Relaxed point defects in Bi2O2Te (I4/mmm)

Each is one defect in a periodic cell, named by the atoms that it adds and removes. Nearby atoms may have rearranged, and its site needn't be the most stable one. Unless it was free, the lattice is the bulk crystal's, which may come from another functional.

Zn in place of one Bi atom (Bi23O24Te12Zn, charge -1), loosely relaxed in r2SCAN:
60
Lattice="7.9773 -7.9773 0 9.9716 1.9943 -6.3951 9.9716 1.9943 6.3951" pbc="T T T"
Te 9.973 1.992 -6.392
Bi 15.941 -3.968 -4.422
Bi 11.969 -0.001 -4.418
O 11.971 -5.973 -3.185
O 15.979 -5.967 -3.229
O 13.958 -3.997 -3.164
O 17.957 -4.022 -3.195
O 21.925 -4.005 -3.157
O 7.987 -1.973 -3.207
O 11.953 -1.98 -3.206
O 15.953 -2.014 -3.199
O 19.934 -2.011 -3.204
O 5.994 0.014 -3.158
O 9.969 0.039 -3.183
O 13.95 -0.007 -3.163
O 11.946 1.99 -3.241
O 15.943 1.989 -3.195
O 9.969 -3.974 -3.135
O 17.948 -0.024 -3.142
Zn 17.948 -5.979 -2.708
Bi 9.96 -5.993 -1.967
Bi 14.024 -5.984 -1.957
Bi 17.955 -2.077 -1.961
Bi 13.958 -2.004 -1.979
Bi 9.959 -1.921 -1.954
Bi 13.898 1.973 -1.961
Bi 17.952 1.986 -1.97
Bi 5.962 -2.01 -1.948
Bi 21.95 -2 -1.946
Te 7.969 -3.968 0.002
Te 11.967 -3.998 0.019
Te 15.952 -3.99 0.044
Te 19.939 -3.998 0.05
Te 23.937 -3.989 -0.04
Te 3.992 -0.018 -0.01
Te 11.97 -0.002 0.048
Te 15.958 0.001 0.028
Te 19.943 -0.001 -0.003
Te 7.989 -0.006 0.055
Bi 17.945 -5.973 1.882
Bi 13.957 -1.983 1.93
Bi 9.98 -5.97 1.982
Bi 13.961 -5.975 1.979
Bi 9.969 -1.987 1.988
Bi 17.941 -1.985 1.992
Bi 21.889 -2.013 1.988
Bi 6.028 -1.95 1.972
Bi 13.95 2.009 1.988
Bi 17.935 2.004 1.983
O 15.953 -5.992 3.221
O 13.954 -3.999 3.189
O 17.955 -3.99 3.172
O 11.954 -2.007 3.243
O 15.967 -1.989 3.242
O 9.965 0.008 3.17
O 13.962 0.011 3.188
O 11.966 1.996 3.227
Bi 15.959 -4.004 4.41
Bi 11.959 -0.01 4.412
Te 13.959 -1.995 6.357

Zn in place of one Bi atom (Bi23O24Te12Zn, charge +1), loosely relaxed in r2SCAN:
60
Lattice="7.9773 -7.9773 0 9.9716 1.9943 -6.3951 9.9716 1.9943 6.3951" pbc="T T T"
Te 13.96 -2.063 -6.31
Bi 15.961 -3.718 -4.554
Bi 12.025 0.114 -4.429
O 12.02 2.04 -3.277
O 9.907 -3.982 -3.161
O 13.867 -3.959 -3.168
O 21.926 -3.965 -3.173
O 17.965 -3.924 -3.239
O 11.901 -1.953 -3.238
O 15.93 -1.967 -3.218
O 10.046 -0.064 -3.193
O 5.963 0.005 -3.177
O 13.927 0.035 -3.158
O 17.94 0.002 -3.151
O 9.188 1.078 -2.786
Zn 18.383 -5.522 -2.074
Bi 9.865 -6.033 -2.026
Bi 5.936 -1.97 -1.981
Bi 13.92 -1.99 -2.009
Bi 17.965 -2.023 -1.983
Bi 21.92 -1.969 -2.002
Bi 13.934 2.032 -1.989
Bi 17.954 2.03 -1.961
Bi 13.682 -5.916 -1.853
Bi 9.966 -2.022 -1.947
Te 19.762 -4.168 -0.181
Te 11.946 -4.022 -0.138
Te 4.018 -0.013 -0.09
Te 15.874 -4.006 -0.007
Te 11.973 -0.08 0.05
Te 19.926 -0.033 -0.01
Te 7.92 -4.033 0.085
Te 23.914 -4.008 0.066
Te 7.957 -0.083 0.135
Te 15.964 0.028 0.124
Bi 17.892 -5.977 1.825
Bi 6.052 -1.867 1.946
Bi 17.779 1.862 1.872
Bi 13.975 -5.955 1.993
Bi 9.96 -5.913 1.95
Bi 17.885 -1.972 1.978
Bi 9.927 -1.911 1.985
Bi 13.93 -1.947 1.957
Bi 21.921 -1.917 1.978
Bi 13.942 1.981 1.971
O 17.899 -3.998 3.115
O 15.923 -5.983 3.213
O 9.974 -3.98 3.168
O 13.935 -3.987 3.183
O 21.856 -3.994 3.171
O 11.954 -2.001 3.237
O 15.953 -1.988 3.243
O 5.961 0.032 3.195
O 9.943 0.007 3.167
O 13.96 0.015 3.178
O 17.922 0.013 3.183
O 11.919 1.977 3.175
Bi 15.931 -4.008 4.379
Bi 11.883 0.054 4.403
Te 9.978 1.948 6.317

Zn in place of one Bi atom (Bi23O24Te12Zn, atomic moments summing to 0.7 μB), loosely relaxed in r2SCAN:
60
Lattice="7.9773 -7.9773 0 9.9716 1.9943 -6.3951 9.9716 1.9943 6.3951" pbc="T T T"
Bi 12.037 0.121 -4.461
Bi 15.95 -3.891 -4.427
O 12.029 2.035 -3.291
O 9.913 -3.983 -3.156
O 13.812 -3.882 -3.185
O 17.969 -3.926 -3.248
O 7.947 -1.967 -3.194
O 15.913 -2.012 -3.2
O 11.884 -1.944 -3.235
O 10.069 -0.081 -3.181
O 13.933 0.019 -3.175
O 17.93 -0.009 -3.162
O 9.198 1.074 -2.771
Zn 18.406 -5.523 -2.087
Bi 9.923 -6.011 -2.021
Bi 13.89 -5.865 -2
Bi 5.918 -1.978 -1.953
Bi 17.954 -2.017 -1.992
Bi 21.924 -1.967 -1.999
Bi 13.914 -1.949 -2.001
Bi 13.944 2.038 -2.006
Bi 17.947 2.014 -1.976
Bi 9.944 -2.033 -1.908
Te 19.764 -4.176 -0.195
Te 11.939 -4.033 -0.094
Te 15.862 -3.997 -0.001
Te 23.883 -4.019 0.038
Te 23.906 -0.074 0.026
Te 3.983 -0.031 -0.048
Te 19.906 -0.03 -0.023
Te 19.907 3.959 -0.027
Te 7.94 -4.031 0.062
Te 7.922 -0.06 0.128
Te 11.958 -0.052 0.06
Te 15.964 0.033 0.133
Bi 17.896 -5.974 1.87
Bi 9.974 -5.908 1.911
Bi 13.925 -1.959 1.94
Bi 6.043 -1.912 1.929
Bi 17.793 1.944 1.923
Bi 13.966 -5.958 1.96
Bi 9.943 -1.934 1.965
Bi 17.876 -1.944 1.996
Bi 21.888 -1.882 1.976
Bi 13.931 1.988 1.98
O 17.913 -3.991 3.132
O 11.964 -5.965 3.205
O 15.919 -5.982 3.212
O 9.971 -3.98 3.159
O 13.941 -3.988 3.174
O 21.893 -3.971 3.159
O 11.944 -1.999 3.233
O 15.947 -1.988 3.243
O 5.963 0.013 3.169
O 9.94 0.01 3.167
O 13.937 0.005 3.184
O 11.923 1.987 3.189
O 15.91 1.98 3.227
Bi 15.931 -3.999 4.399
Bi 11.912 0.023 4.42
